Relaxed crystal structures

RbBiO3 (R-3), no spin, relaxed in r2SCAN:
{"group": "R-3", "cell": {"a": 5.736, "c": 19.349}, "sites": [["Rb", "6c", 0, 0, 0.3609], ["Bi", "6c", 0, 0, 0.1635], ["O", "18f", 0.3273, 0.07, 0.23]]}

Bi2ZnO6 (P42/mnm), relaxed in LDA:
{"group": "P4_2/mnm", "cell": {"a": 4.799, "c": 9.734}, "sites": [["Zn", "2a", 0, 0, 0], ["Bi", "4e", 0, 0, 0.3332], ["O", "4f", 0.3003, 0.3003, 0], ["O", "8j", 0.3089, 0.3089, 0.3363]]}

Tl3Bi4O12 (R3), relaxed in r2SCAN:
{"group": "R3", "cell": {"a": 10.042, "c": 9.618}, "sites": [["Bi", "3a", 0, 0, 0], ["Bi", "9b", 0.1209, 0.4086, 0.02], ["Tl", "9b", 0.8784, 0.5857, 0.9887], ["O", "9b", 0.1899, 0.028, 0.1204], ["O", "9b", 0.8002, 0.9604, 0.8929], ["O", "9b", 0.1392, 0.4548, 0.269], ["O", "9b", 0.8613, 0.5638, 0.7271]]}

Tl2Bi5O12 (P-1), relaxed in r2SCAN:
{"group": "P-1", "cell": {"a": 6.521, "b": 6.817, "c": 6.701, "alpha": 100.26, "beta": 98.79, "gamma": 98.84}, "sites": [["Bi", "1a", 0, 0, 0], ["Tl", "2i", 0.1499, 0.3195, 0.5959], ["Bi", "2i", 0.609, 0.1409, 0.3086], ["Bi", "2i", 0.2958, 0.5967, 0.1344], ["O", "2i", 0.3131, 0.9686, 0.0695], ["O", "2i", 0.0831, 0.303, 0.9412], ["O", "2i", 0.9625, 0.1045, 0.3059], ["O", "2i", 0.4323, 0.567, 0.7947], ["O", "2i", 0.8317, 0.4053, 0.5776], ["O", "2i", 0.5825, 0.8362, 0.425]]}

PbBi2O6 (P-31m), relaxed in LDA:
{"group": "P-31m", "cell": {"a": 5.577, "c": 5.134}, "sites": [["Pb", "1a", 0, 0, 0], ["Bi", "2d", "1/3", "2/3", 0.5], ["O", "6k", 0.368, 0, 0.2757]]}

PbBiO4 (P312), relaxed in r2SCAN:
{"group": "P312", "cell": {"a": 5.63, "c": 10.077}, "sites": [["Pb", "2g", 0, 0, 0.2604], ["Bi", "1c", "1/3", "2/3", 0], ["Bi", "1e", "2/3", "1/3", 0], ["Bi", "1d", "1/3", "2/3", 0.5], ["Pb", "1f", "2/3", "1/3", 0.5], ["O", "6l", 0.6368, 0.0002, 0.1126], ["O", "6l", 0.3512, 0.9916, 0.3864]]}
